Relaxed structures: amorphous SiO2/HfO2 with an oxide layer of 75% Ga and 25% Po

Each slab has the added oxide between SiO2 below and HfO2 above. Learned potentials melted, quenched and relaxed it. DFT then relaxed only its middle, for up to 12 steps.

A slab (Ga6Hf24O109Po2Si24), relaxed in r2SCAN:
165
Lattice="10.5 0 0 0 10.5 0 0 0 29" pbc="T T F"
O 6.418 1.572 5.378
O 6.151 4.342 5.404
O 4.098 6.416 5.379
O 1.29 6.825 5.423
O 9.166 7.465 5.523
O 8.534 3.008 5.551
O 7.341 9.453 5.685
O 0.769 2.7 5.95
Si 6.956 3.012 5.947
O 4.811 10.078 5.943
O 10.021 4.987 6.013
Si 5.498 5.743 6.011
O 6.619 6.899 5.955
Si 6.309 0.128 6.137
Si 2.75 7.057 6.118
Si 10.364 6.546 6.153
Si 7.791 7.989 6.238
O 2.774 8.665 6.349
O 2.642 0.963 6.408
Si 9.867 3.431 6.358
Si 3.431 10.082 6.772
Si 2.055 2.389 6.906
O 3.116 3.634 6.926
O 5.06 5.32 7.518
O 2.64 6.227 7.512
O 6.863 2.955 7.58
O 6.517 0.387 7.722
O 10.346 6.828 7.764
O 8.091 8.083 7.845
O 9.66 3.035 7.933
Si 3.524 4.917 7.871
O 3.594 10.123 8.378
O 1.585 2.335 8.464
Si 6.589 1.735 8.608
O 10.203 0.404 8.684
Si 9.029 7.041 8.685
Si 0.028 2.021 8.88
O 8.13 5.674 8.858
O 5.189 2.067 9.382
O 3.27 4.742 9.413
O 9.659 8.194 9.723
O 7.673 1.331 9.768
Si 10.328 9.692 9.808
Si 3.072 9.801 9.884
O 1.439 9.61 10.096
O 10.344 2.412 10.427
Si 7.682 5.504 10.457
O 3.795 8.499 10.459
O 6.812 6.912 10.629
O 3.486 0.606 10.796
Si 4.455 1.928 10.817
O 7.038 4.128 10.899
Si 2.94 4.604 10.972
Si 8.018 0.493 11.137
O 9.531 10.312 11.102
O 1.348 4.409 11.242
O 7.001 9.662 11.214
O 3.649 3.206 11.317
O 9.081 5.865 11.282
Si 0.52 3.096 11.725
Si 6.885 8.119 11.694
O 3.495 5.8 11.858
Ga 3.693 7.543 11.989
O 5.475 1.717 12.067
O 0.274 7.752 12.315
O 8.008 1.478 12.388
Ga 6.95 2.989 12.408
Si 9.453 6.859 12.498
O 1.441 2.092 12.573
O 5.542 7.915 12.638
O 9.791 3.629 12.684
O 8.131 7.809 12.721
O 2.742 8.587 13.206
Po 0.873 9.503 13.263
Po 4.455 0.039 13.539
O 6.886 4.175 13.75
O 9.741 5.979 13.888
Si 9.952 4.352 14.097
O 2.536 0.376 14.349
Ga 1.536 1.998 14.421
Ga 6.019 7.535 14.488
O 10.393 1.172 14.631
O 0.897 3.904 14.752
O 4.787 6.269 14.796
O 10.022 8.987 14.832
O 5.093 1.284 14.889
O 5.483 9.228 14.922
O 7.533 6.781 15.276
O 9.054 3.992 15.417
Ga 7.306 4.816 15.365
Hf 9.624 0.238 16.118
Hf 9.406 7.369 16.105
O 7.696 0.241 16.191
Si 4.585 5.508 16.184
O 3.109 4.882 16.268
O 0.846 7.02 16.267
O 1.87 2.173 16.436
Hf 5.752 0.169 16.512
O 6 4.819 16.714
Hf 0.388 3.559 16.753
O 0.791 10.042 17.09
O 3.812 10.003 17.126
Ga 2.344 0.587 17.285
O 9.134 5.759 17.26
O 5.312 1.853 17.418
O 9.804 2.01 17.402
Hf 2.188 6.306 17.455
O 4.4 6.534 17.503
O 9.083 8.794 17.596
O 1.026 4.868 18.085
O 6.081 9.183 18.148
O 2.286 7.923 18.7
O 7.457 3.343 18.906
Hf 5.686 5.84 18.99
Hf 0.684 9.223 18.952
Hf 4.005 9.23 19.066
O 2.243 10.498 19.123
Hf 5.794 2.189 19.21
Hf 9.23 5.711 19.222
O 7.45 6.799 19.173
Hf 7.763 9.169 19.156
O 7.416 0.686 19.257
Hf 8.939 2.094 19.269
O 9.917 0.176 19.678
O 9.897 3.848 19.743
O 5.005 4.048 19.66
O 10.146 7.437 19.681
O 4.832 0.423 19.791
O 4.838 7.425 19.786
O 3.437 2.143 21.365
O 8.687 2.143 21.367
O 3.437 5.645 21.365
O 8.687 5.644 21.367
O 3.438 9.143 21.364
O 8.687 9.141 21.366
O 0.715 2.14 21.567
O 5.966 2.142 21.563
O 0.715 5.64 21.565
O 5.966 5.641 21.562
O 0.716 9.14 21.564
O 5.965 9.142 21.561
Hf 4.854 0.393 21.849
Hf 4.854 3.893 21.848
Hf 4.853 7.392 21.847
Hf 10.104 0.388 21.852
Hf 10.103 3.889 21.853
Hf 10.103 7.389 21.852
Hf 2.19 2.139 22.952
Hf 7.44 2.141 22.952
Hf 2.191 5.639 22.952
Hf 7.44 5.641 22.952
Hf 2.192 9.138 22.951
Hf 7.439 9.141 22.951
O 3.487 0.391 23.321
O 8.736 0.39 23.325
O 3.486 3.892 23.32
O 8.736 3.893 23.326
O 3.487 7.392 23.323
O 8.736 7.392 23.326
O 1.046 0.388 23.377
O 6.295 0.392 23.374
O 1.045 3.89 23.38
O 6.295 3.893 23.375
O 1.047 7.389 23.377
O 6.295 7.392 23.374

A slab (Ga6Hf24O109Po2Si24), relaxed in r2SCAN:
165
Lattice="10.5 0 0 0 10.5 0 0 0 29" pbc="T T F"
O 2.559 4.74 5.339
O 5.259 4.156 5.408
O 4.433 6.752 5.353
O 10.474 4.151 5.676
Si 4.066 5.213 5.787
O 2.59 8.597 5.785
O 5.133 9.379 5.848
O 5.955 1.586 5.893
O 7.864 3.404 6.086
O 10.284 9.016 6.064
Si 4.122 8.143 6.192
Si 6.244 3.152 6.273
Si 1.242 4.993 6.29
O 0.971 6.608 6.322
O 7.634 10.082 6.35
Si 6.064 0.06 6.507
Si 1.165 8.214 6.493
Si 9.262 3.897 6.751
Si 8.955 9.348 6.989
O 3.843 5.244 7.386
O 9.126 5.378 7.392
O 8.441 7.936 7.563
O 5.896 3.523 7.819
O 1.379 4.453 7.842
O 4.256 7.725 7.79
O 5.434 0.229 8.007
O 9.848 2.943 7.965
O 1.408 8.662 8.026
O 6.817 6.023 8.166
Si 8.358 6.497 8.243
O 9.446 10.3 8.203
Si 3.867 6.323 8.579
Si 0.545 3.571 8.939
Si 6.134 4.733 8.88
O 7.557 1.528 9.096
Si 6.299 0.487 9.339
Si 8.621 0.311 9.455
O 2.634 6.785 9.491
Si 1.68 8.118 9.534
O 4.813 5.455 9.561
O 8.677 6.425 9.833
O 7.372 9.776 9.768
O 1.049 2.338 9.854
O 0.166 4.749 10.014
O 6.844 4.134 10.213
O 0.354 7.509 10.177
O 5.314 0.814 10.543
O 2.214 9.298 10.494
O 9.677 0.506 10.608
Si 10.093 6.15 10.602
Si 0.238 1.625 11.104
O 5.335 8.686 11.2
Si 5.091 10.222 11.723
Si 6.513 4.428 11.794
O 9.812 2.686 11.855
O 1.251 0.786 12.011
O 6.068 5.989 11.968
Si 2.193 9.963 11.997
O 10.056 6.099 12.2
O 3.661 0.058 12.304
O 5.176 3.614 12.312
Po 3.378 4.652 12.53
Po 6.644 7.822 12.536
O 7.838 4.152 12.657
O 6.256 10.332 12.853
O 1.986 3.323 13.015
Si 8.846 2.968 13.151
O 1.851 8.941 13.161
O 9.545 8.438 13.313
O 7.792 1.767 13.431
Si 9.975 6.894 13.664
O 5.101 7.868 13.715
Si 6.888 0.653 14.137
O 3.616 5.291 14.343
O 9.856 3.111 14.374
O 8.76 6.174 14.438
O 0.961 6.776 14.408
Ga 9.552 9.744 14.669
Hf 1.28 2.51 14.754
O 0.613 0.312 14.862
O 7.814 10.112 14.913
O 5.647 1.174 15.038
O 3.099 1.782 15.007
Hf 1.742 8.944 15.15
O 3.74 9.736 15.218
Ga 2.126 5.738 15.481
Ga 4.895 8.065 15.53
Si 4.156 0.767 15.614
O 1.574 4.068 15.944
Ga 7.739 5.755 15.863
O 3.122 7.379 15.875
O 10.307 8.533 15.874
O 6.533 7.21 15.973
O 7.368 4.036 16.247
O 4.015 0.899 17.236
O 4.993 8.818 17.366
O 1.696 9.172 17.424
O 8.551 6.442 17.503
O 6.585 0.593 17.563
O 1.463 1.756 17.65
Hf 6.856 2.63 17.57
O 1.422 6.567 17.557
O 8.775 1.798 17.713
O 8.397 8.999 17.74
O 4.916 3.282 17.848
Hf 10.236 8.06 17.829
O 4.886 6.358 17.906
Ga 3.209 2.488 18.044
Hf 3.258 7.832 18.047
Hf 6.741 7.85 17.995
Ga 10.368 2.477 18.244
O 10.236 4.205 18.814
Hf 5.104 0.125 18.992
Hf 8.262 0.135 19.017
O 2.925 4.135 18.951
O 6.959 4.108 19.042
Hf 1.6 0.064 19.099
Hf 4.947 4.914 19.149
Hf 8.509 5.343 19.22
Hf 1.409 5.398 19.19
O 10.34 9.51 19.169
O 3.334 9.384 19.334
O 6.592 9.32 19.456
O 3.294 1.425 19.619
O 6.884 6.617 19.615
O 10.199 6.701 19.593
O 10.339 1.391 19.71
O 6.701 1.502 19.686
O 3.067 6.627 19.665
O 1.489 0.244 21.273
O 4.987 0.245 21.273
O 8.49 0.244 21.274
O 1.487 5.495 21.272
O 4.989 5.495 21.272
O 8.49 5.495 21.271
O 1.488 2.77 21.465
O 4.989 2.77 21.468
O 8.486 2.77 21.465
O 1.488 8.022 21.464
O 4.988 8.021 21.467
O 8.488 8.021 21.465
Hf 3.238 1.655 21.756
Hf 6.737 1.656 21.757
Hf 10.236 1.655 21.755
Hf 3.237 6.906 21.754
Hf 6.737 6.906 21.755
Hf 10.237 6.905 21.754
Hf 1.488 4.241 22.855
Hf 4.989 4.242 22.855
Hf 8.488 4.242 22.855
Hf 1.488 9.491 22.856
Hf 4.989 9.492 22.857
Hf 8.489 9.491 22.857
O 3.238 0.285 23.232
O 6.738 0.284 23.23
O 10.239 0.286 23.231
O 3.237 5.535 23.228
O 6.74 5.535 23.228
O 10.237 5.536 23.228
O 3.238 3.094 23.281
O 6.737 3.093 23.284
O 10.237 3.094 23.278
O 3.237 8.344 23.28
O 6.739 8.343 23.282
O 10.238 8.343 23.28

A slab (Ga6Hf24O109Po2Si24), relaxed in r2SCAN:
165
Lattice="10.5 0 0 0 10.5 0 0 0 29" pbc="T T F"
O 8.712 0.802 5.339
O 3.571 0.845 5.506
O 0.924 1.578 5.453
O 3.072 6.178 5.494
O 9.361 3.34 5.581
O 2.744 3.464 5.594
O 6.132 10.405 5.737
O 8.337 8.736 5.78
Si 9.87 1.815 5.918
O 0.664 5.128 5.902
Si 2.43 1.911 6.023
O 8.807 6.131 5.99
O 4.128 8.732 5.964
Si 2.249 4.91 6.143
Si 7.721 10.218 6.082
Si 9.651 4.77 6.324
Si 4.583 10.281 6.263
Si 3.612 7.319 6.551
Si 8.448 7.494 6.82
O 4.711 6.505 7.429
O 9.931 1.533 7.522
O 7.008 7.413 7.514
O 2.51 1.845 7.65
O 2.352 7.602 7.56
O 7.852 10.403 7.695
O 2.392 4.998 7.768
O 4.439 0.126 7.866
O 9.295 4.494 7.897
O 9.434 7.773 8.098
O 7.606 2.42 8.191
O 6.715 4.896 8.279
Si 6.062 6.389 8.289
Si 8.604 1.15 8.376
Si 7.96 3.932 8.649
Si 2.115 6.365 8.599
Si 3.667 1.329 8.668
O 4.771 2.489 9.044
O 0.666 6.441 9.236
Si 9.907 7.371 9.616
O 5.987 7.152 9.719
O 3.214 0.382 9.881
O 9.036 0.723 9.858
O 2.98 6.534 9.959
O 8.2 3.908 10.226
O 10.259 8.853 10.262
Si 4.473 3.036 10.623
O 9.118 6.299 10.576
O 0.99 0.811 10.748
Si 10.14 10.414 10.737
O 4.81 4.626 10.799
O 5.123 9.473 10.921
Si 6.085 8.15 10.991
O 2.903 2.762 11.066
Si 3.601 9.948 11.138
Si 8.77 4.88 11.397
Si 2.356 7.048 11.383
O 2.718 8.634 11.43
O 7.507 8.691 11.492
O 5.458 2.198 11.618
Si 1.991 1.577 11.815
Si 4.681 5.692 12.027
O 0.892 6.957 12.023
O 5.418 7.145 12.087
O 9.667 0.034 12.291
O 3.171 0.49 12.348
O 7.531 5.415 12.299
O 9.592 3.852 12.357
O 3.167 6.067 12.405
Ga 7.979 9.876 12.803
O 7.7 1.35 12.889
O 1.083 2.049 13.042
Ga 9.74 2.144 13.147
O 5.223 5 13.379
Po 5.877 1.691 13.547
Si 6.8 5.239 13.697
O 6.114 9.987 13.725
Po 0.859 7.763 14.016
O 9.638 6.827 14.068
O 7.107 3.785 14.368
O 8.63 9.358 14.495
O 6.924 6.622 14.581
Ga 5.847 8.296 14.621
O 4.202 7.682 14.835
O 9.209 1.816 15.016
O 1.749 6.321 15.045
O 3.551 4.188 15.101
Ga 3.56 6.009 15.125
Hf 8.658 7.182 15.768
Hf 8.2 0.075 15.952
O 6.761 1.576 15.99
Hf 8.224 3.377 16.036
O 8.71 5.235 16.108
O 0.041 8.252 16.103
O 6.87 8.714 16.177
Ga 2.727 3.381 16.408
O 1.521 2.091 16.567
O 4.112 5.993 17.133
O 9.565 10.432 17.541
O 4.171 2.878 17.622
O 6.74 3.676 17.568
O 4.56 0 17.736
O 9.381 2.85 17.676
O 9.102 7.294 17.838
Hf 5.85 1.682 17.915
O 7.088 10.447 17.859
Hf 0.446 1.427 18.01
Hf 0.412 8.329 18.044
O 2.13 4.449 18.058
O 6.44 6.86 18.059
Ga 5.692 5.19 18.181
Hf 5.875 8.801 18.165
Si 2.965 5.859 18.289
O 1.579 10.003 18.3
O 1.958 7.084 18.468
Hf 3.278 10.44 19.299
O 1.921 1.757 19.391
Hf 3.204 3.207 19.401
Hf 8.368 3.496 19.372
Hf 8.436 10.434 19.418
O 7.189 1.786 19.456
O 4.077 5.229 19.473
Hf 8.085 6.749 19.455
O 7.23 8.715 19.644
O 6.956 5.014 19.655
O 4.443 8.833 19.7
O 9.754 1.591 19.833
O 4.518 1.657 19.808
O 9.513 5.19 19.807
O 9.863 8.851 19.797
O 3.295 3.437 21.47
O 8.549 3.455 21.469
O 3.3 6.926 21.476
O 8.552 6.954 21.468
O 3.294 10.449 21.479
O 8.547 10.443 21.477
O 0.572 3.448 21.671
O 5.824 3.446 21.657
O 0.579 6.949 21.668
O 5.825 6.942 21.659
O 0.573 10.445 21.684
O 5.819 10.447 21.673
Hf 4.703 1.697 21.959
Hf 9.96 1.698 21.962
Hf 4.704 5.192 21.953
Hf 9.959 5.2 21.955
Hf 4.711 8.691 21.957
Hf 9.96 8.695 21.966
Hf 7.288 3.45 23.05
Hf 7.293 6.945 23.05
Hf 2.043 3.444 23.058
Hf 2.043 6.94 23.06
Hf 2.044 10.444 23.067
Hf 7.291 10.447 23.058
O 3.334 1.697 23.436
O 8.579 1.704 23.424
O 3.333 5.183 23.43
O 8.58 5.204 23.42
O 3.335 8.687 23.424
O 8.583 8.696 23.433
O 0.893 1.698 23.492
O 6.141 1.703 23.483
O 0.89 5.198 23.488
O 6.138 5.197 23.479
O 0.895 8.69 23.497
O 6.144 8.693 23.481

A slab (Ga6Hf24O109Po2Si24), relaxed in r2SCAN:
165
Lattice="10.5 0 0 0 10.5 0 0 0 29" pbc="T T F"
O 4.519 5.859 5.351
O 6.736 7.377 5.489
O 4.384 8.617 5.452
O 4.951 3.143 5.685
O 8.844 5.83 5.828
O 5.227 0.574 5.887
Si 5.155 7.275 5.873
O 8.979 3.137 6.027
O 2.621 10.382 6.139
O 0.638 4.596 6.284
Si 4.517 4.554 6.341
Si 8.043 7.101 6.424
Si 4.161 9.939 6.359
O 8.569 0.456 6.533
Si 9.541 4.578 6.543
O 9.036 8.365 6.486
O 1.422 2.11 6.594
Si 5.426 1.963 6.702
Si 8.461 1.982 7.048
O 3.075 4.313 7.035
Si 1.624 3.633 7.149
Si 1.598 0.597 7.175
O 6.899 2.22 7.268
Si 9.264 9.726 7.323
O 5.689 4.797 7.448
O 0.322 10.137 7.367
O 5.017 7.252 7.5
O 7.51 6.721 7.922
O 4.37 9.854 7.998
O 4.508 1.939 8.056
O 9.303 4.631 8.177
Si 6.006 6.187 8.221
O 9.339 2.092 8.43
O 2.257 0.732 8.653
O 1.1 3.578 8.702
Si 3.866 0.668 8.839
O 8.564 9.489 8.79
Si 10.008 3.449 9.062
O 5.758 5.999 9.781
O 4.364 0.667 10.329
Si 9.204 9.414 10.29
O 10.377 0.041 10.386
O 9.656 3.561 10.644
O 9.902 8.01 10.695
Si 6.16 5.775 11.32
O 7.989 9.667 11.327
O 7.68 5.244 11.436
Si 9.083 4.574 11.839
Si 4.734 0.697 11.895
Po 0.305 1.296 11.918
O 5.307 4.52 11.905
O 10.192 5.703 11.851
O 5.96 7.235 12.023
Si 10.448 7.285 12.044
O 8.811 1.523 12.096
O 1.574 7.254 12.103
O 6.294 0.966 12.177
O 3.903 2.132 12.293
O 4.367 9.619 12.268
Si 7.76 0.327 12.444
O 2.798 4.755 12.358
Si 4.073 3.762 12.613
Si 4.933 8.187 12.886
Si 2.445 6.246 13.039
O 0.751 10.252 13.101
O 9.033 3.964 13.345
O 3.802 7.107 13.28
O 9.701 7.747 13.4
O 8.055 10.291 13.921
O 0.07 2.036 14.113
O 4.337 3.674 14.223
O 5.683 8.689 14.215
O 1.751 5.937 14.435
O 4.992 0.777 14.591
Ga 9.109 8.999 14.635
Si 9.427 3.046 14.678
Ga 0.902 0.477 14.825
Ga 3.811 2.013 15.198
O 8.089 2.304 15.171
Si 5.201 9.817 15.274
Po 8.828 6.131 15.497
O 2.301 1.198 15.562
O 7.954 7.908 15.575
Ga 4.794 4.714 15.737
O 10.363 9.838 15.844
O 10.053 3.97 15.87
O 3.882 9.278 16.021
O 6.543 4.9 16.121
O 10.462 7.064 16.135
Ga 1.757 6.471 16.172
Ga 7.421 1.204 16.404
O 6.413 10.087 16.357
O 4.063 3.138 16.616
O 3.544 5.761 16.559
O 6.288 2.158 17.577
O 8.691 5.55 17.572
O 1.743 7.909 17.639
O 8.493 0.291 17.661
O 1.44 5.357 17.714
O 1.48 2.837 17.938
Hf 3.488 9.067 17.948
O 8.69 2.946 17.979
Hf 7.006 4.175 17.962
O 5.286 7.856 17.994
Hf 10.419 9.398 17.952
Hf 10.335 4.089 18.068
Hf 3.131 4.16 18.071
O 8.65 8.339 18.115
Hf 6.822 9.342 18.331
O 1.919 10.383 18.304
O 5.101 4.585 18.507
O 4.781 10.439 18.61
O 10.283 0.32 19.415
Hf 1.519 1.501 19.414
Hf 8.611 1.515 19.413
Hf 5.368 1.67 19.359
Hf 1.584 6.733 19.401
Hf 8.68 6.794 19.403
O 7.047 5.608 19.482
Hf 5.135 6.485 19.461
O 3.208 5.53 19.642
O 10.325 5.543 19.585
O 6.968 0.316 19.728
O 3.438 2.531 19.675
O 0.04 8.137 19.776
O 3.355 8.057 19.825
O 10.39 2.822 19.884
O 6.959 2.904 19.928
O 6.901 8.052 19.937
O 1.677 1.67 21.539
O 5.17 1.668 21.54
O 8.664 1.668 21.541
O 1.674 6.926 21.514
O 5.167 6.922 21.518
O 8.666 6.923 21.515
O 1.674 4.197 21.724
O 5.17 4.194 21.734
O 8.67 4.194 21.729
O 1.676 9.453 21.712
O 5.179 9.451 21.715
O 8.674 9.452 21.713
Hf 3.421 3.079 22.026
Hf 6.919 3.08 22.027
Hf 10.422 3.082 22.021
Hf 3.426 8.334 21.994
Hf 6.924 8.333 21.996
Hf 10.425 8.337 21.992
Hf 1.677 0.412 23.116
Hf 5.177 0.412 23.119
Hf 8.674 0.412 23.118
Hf 1.673 5.675 23.103
Hf 5.17 5.675 23.11
Hf 8.671 5.674 23.105
O 3.423 1.706 23.5
O 6.919 1.709 23.502
O 10.424 1.708 23.491
O 3.418 4.524 23.546
O 6.922 4.527 23.545
O 10.424 4.527 23.539
O 3.419 6.966 23.471
O 6.919 6.967 23.473
O 10.421 6.966 23.464
O 3.428 9.763 23.53
O 6.928 9.764 23.535
O 10.426 9.764 23.53

A slab (Ga6Hf24O109Po2Si24), relaxed in r2SCAN:
165
Lattice="10.5 0 0 0 10.5 0 0 0 29" pbc="T T F"
O 7.79 6.24 5.304
O 10.41 6.859 5.294
O 4.939 6.402 5.356
O 6.233 4.165 5.529
O 9.533 4.225 5.635
O 2.525 7.428 5.679
O 0.733 9.463 5.665
O 2.498 0.951 5.844
O 7.831 2.153 5.926
Si 6.339 5.727 5.859
Si 9.263 5.832 5.887
O 10.414 1.648 5.951
Si 0.988 7.881 6.015
O 5.089 1.95 6.088
Si 1.001 0.464 6.292
Si 6.422 2.822 6.397
Si 9.294 2.764 6.36
Si 3.802 6.824 6.471
Si 3.625 1.691 6.756
O 2.949 3.075 7.242
O 4.55 7.909 7.436
O 3.467 5.588 7.504
O 6.349 5.993 7.466
O 9.305 6.053 7.511
O 0.857 7.606 7.617
O 0.977 0.293 7.898
O 1.061 4.887 7.854
O 7.126 8.416 7.941
O 3.947 0.714 7.989
O 9.174 3.035 7.984
O 6.599 3.22 7.984
Si 2.572 4.368 8.117
Si 0.24 6.236 8.247
Si 5.906 7.375 8.171
O 9.079 9.995 8.629
O 6.504 0.295 8.734
Si 7.905 3.385 8.961
Si 7.565 9.588 8.96
Si 0.055 10.421 9.148
Si 4.972 0.555 9.203
O 2.678 3.974 9.697
O 5.649 7.152 9.746
O 8.071 4.835 9.75
O 0.321 6.419 9.828
O 0.79 9.278 10.034
O 4.462 9.771 10.046
O 10.402 1.222 10.074
O 4.873 1.834 10.175
O 7.789 2.351 10.2
O 7.414 8.997 10.482
Si 6.413 7.809 11.013
Si 2.358 3.756 11.296
Si 8.148 5.29 11.336
Si 0.518 6.208 11.415
Si 1.171 9.142 11.605
Si 4.209 9.556 11.63
Si 0.101 1.467 11.657
O 1.197 2.671 11.703
O 7.312 6.643 11.666
Si 4.775 1.943 11.8
Si 7.747 2.507 11.829
O 1.789 5.239 11.772
O 9.65 5.521 11.884
O 2.751 8.929 11.868
O 3.725 3.181 11.999
O 0.589 7.693 12.111
O 5.333 8.446 12.059
O 7.62 4.067 12.22
O 0.602 0.02 12.29
O 9.159 1.843 12.317
O 6.314 1.936 12.336
O 4.21 0.506 12.368
O 4.292 5.247 13.992
Po 8.425 8.762 14.113
O 7.04 10.19 14.063
Po 3.39 6.877 14.688
O 4.901 2.258 14.759
Ga 6.499 1.189 15.016
O 7.86 2.319 15.069
O 7.624 7.304 15.15
O 2.173 10.047 15.067
O 9.709 9.365 15.45
O 2.459 2.757 15.509
O 4.977 7.612 15.505
Hf 4.424 3.993 15.642
Hf 3.432 0.924 15.719
Ga 8.112 3.751 16.096
O 9.921 4.348 16.052
O 6.385 4.716 16.053
O 2.883 5.525 16.113
Ga 0.709 10.206 16.187
O 5.451 0.356 16.329
Ga 0.751 3.009 16.318
O 0.05 1.347 16.723
Hf 6.486 6.716 16.76
O 2.707 0.784 17.445
O 4.138 3.746 17.682
O 8.164 6.224 17.844
O 7.114 8.446 17.768
O 8.398 3.597 17.927
O 0.522 9.407 17.895
O 1.169 3.879 17.982
O 4.726 6.415 17.963
O 1.04 6.504 17.965
Hf 6.227 10.222 18.149
Hf 2.838 5.479 18.235
Hf 9.858 5.266 18.254
O 4.433 9.19 18.297
O 7.963 0.798 18.52
Ga 9.746 0.087 18.636
Ga 3.359 0.115 19.002
O 5.118 1.145 19.073
Hf 4.523 2.947 19.549
Hf 0.968 8.004 19.479
Hf 8.195 2.633 19.581
Hf 4.716 7.714 19.644
Hf 7.956 7.697 19.607
O 10.103 1.553 19.663
Hf 1.176 2.745 19.684
O 2.814 6.904 19.687
O 9.807 6.744 19.753
O 2.79 1.678 19.906
O 6.375 3.577 19.976
O 9.801 4.059 20.005
O 2.829 4.232 19.996
O 6.376 6.66 20.026
O 9.642 9.274 20.002
O 6.372 9.281 20.065
O 2.515 9.407 20.089
O 1.035 2.917 21.707
O 4.533 2.915 21.707
O 8.034 2.916 21.708
O 1.032 8.166 21.708
O 4.534 8.166 21.71
O 8.034 8.166 21.71
O 1.035 0.191 21.903
O 4.537 0.19 21.902
O 8.034 0.19 21.907
O 1.038 5.441 21.9
O 4.534 5.441 21.903
O 8.035 5.439 21.906
Hf 2.785 4.327 22.192
Hf 6.283 4.328 22.192
Hf 9.786 4.327 22.191
Hf 2.785 9.578 22.192
Hf 6.284 9.577 22.196
Hf 9.785 9.577 22.194
Hf 1.036 1.663 23.29
Hf 4.535 1.662 23.29
Hf 8.035 1.662 23.292
Hf 1.036 6.911 23.29
Hf 4.534 6.912 23.292
Hf 8.036 6.912 23.293
O 2.786 0.515 23.716
O 6.284 0.515 23.721
O 9.785 0.514 23.717
O 2.784 2.955 23.663
O 6.281 2.954 23.662
O 9.785 2.953 23.661
O 2.785 5.764 23.719
O 6.283 5.765 23.716
O 9.788 5.762 23.716
O 2.781 8.205 23.662
O 6.284 8.204 23.668
O 9.785 8.202 23.665
